Relaxed surfaces of LaY2C4 (C2/m)

Miller indices refer to the conventional cell with roughly a = 7.5 Å, b = 3.7 Å, c = 9.4 Å, beta = 98.1°. A slab's termination, or an adsorbate's site, needn't be the most stable one. Unless it was free, the lattice is the bulk crystal's, which may come from another functional.

A (001) slab (8 C, 2 La and 4 Y atoms), relaxed in r2SCAN+rVV10:
14
Lattice="3.6682 0 0 -1.8341 3.6853 0 0 0 31.499" pbc="T T F"
Y 1.834 1.679 7.917
C 0 3.276 8.856
C 0 2.134 9.527
La 0 0.005 10.981
C 1.834 1.532 12.468
C 1.834 0.431 13.17
Y 0 2.001 14.189
Y 1.834 0.302 17.31
C 0 1.872 18.329
C 0 0.771 19.031
La 1.834 2.298 20.518
C 1.834 0.169 21.972
C 0 2.712 22.643
Y 0 0.624 23.582

A (112) slab (16 C, 4 La and 8 Y atoms), relaxed in r2SCAN+rVV10:
28
Lattice="4.1165 0 0 -2.0854 11.902 0 0 0 23.7915" pbc="T T F"
C 3.597 0.272 7.752
C -1.654 11.315 7.764
La 1.651 2.105 7.986
C -0.306 3.763 8.011
C 2.812 4.601 8.125
Y 0.269 9.909 8.076
Y 0.911 5.922 8.261
C 0.833 9.329 10.47
C -0.172 10.188 10.461
La 4.105 0.026 10.615
C 2.171 1.764 10.62
Y 3.404 3.99 10.642
C 1.174 2.627 10.66
Y 2.709 7.971 10.656
Y 1.804 1.949 13.135
Y 1.109 5.93 13.15
C -0.777 7.293 13.132
C 2.342 8.156 13.171
La 0.408 9.894 13.176
C 3.681 0.591 13.322
C -1.516 11.634 13.33
Y -0.514 3.998 15.531
Y 0.128 0.011 15.716
C 1.701 5.318 15.667
C 0.703 6.157 15.781
La -1.254 7.815 15.805
C 0.917 9.648 16.04
C -0.035 10.506 16.028

A (111) slab (16 C, 4 La and 8 Y atoms), relaxed in r2SCAN+rVV10:
28
Lattice="4.1165 0 0 0.3967 10.2596 0 0 0 26.7554" pbc="T T F"
Y 0.966 5.019 8.215
C 3.884 2.947 8.45
C 2.863 3.772 8.365
La 1.722 1.375 8.835
C 4.068 9.851 9.083
C 0.924 9.032 9.236
Y 2.844 7.754 9.87
Y 3.398 3.881 10.938
C 1.175 2.569 11.325
C 2.169 1.721 11.491
La 0.004 0.045 11.9
C 2.341 8.568 12.162
C 3.329 7.72 12.384
Y 1.102 6.444 12.857
Y 1.777 2.568 13.898
C 3.667 1.291 14.372
C 0.538 0.443 14.594
La 2.875 8.966 14.855
C 0.71 7.29 15.264
C 1.704 6.443 15.431
Y 3.598 5.131 15.817
Y 4.151 1.257 16.885
C 2.352 10.238 17.519
C 3.324 9.42 17.672
La 1.157 7.636 17.92
C 3.111 6.065 18.305
C 4.133 5.239 18.39
Y 1.913 3.993 18.54

A (110) slab (16 C, 4 La and 8 Y atoms), relaxed in r2SCAN+rVV10 with the first 11 atoms held:
28
Lattice="4.1165 0 0 -1.2377 9.5094 0 0 0 27.8837" pbc="T T F"
C -0.94 7.777 11.962
Y 0.159 2.908 12.194
C 0.047 7.042 12.407
C 2.045 1.829 13.065
Y 1.933 5.964 13.277
C 3.032 1.094 13.509
La -0.39 9.084 14.374
C 1.542 7.564 15.239
Y 2.641 2.695 15.471
C 2.529 6.83 15.684
C 0.411 1.616 16.342
La -1.1 9.437 8.013
C 0.843 8.068 8.646
C 1.828 7.292 9.042
Y 1.806 3.144 9.192
C 3.675 2.03 9.793
Y -0.354 6.306 9.963
C 0.592 1.271 10.192
La 1.267 9.363 11.11
Y 0.329 5.743 16.484
C 1.369 0.859 16.835
La 1.985 8.874 17.873
Y 0.921 2.529 18.599
C -0.138 7.328 18.622
C 0.855 6.548 18.953
Y 2.779 5.328 19.488
C 3.049 1.646 19.63
C 2.951 2.886 19.942
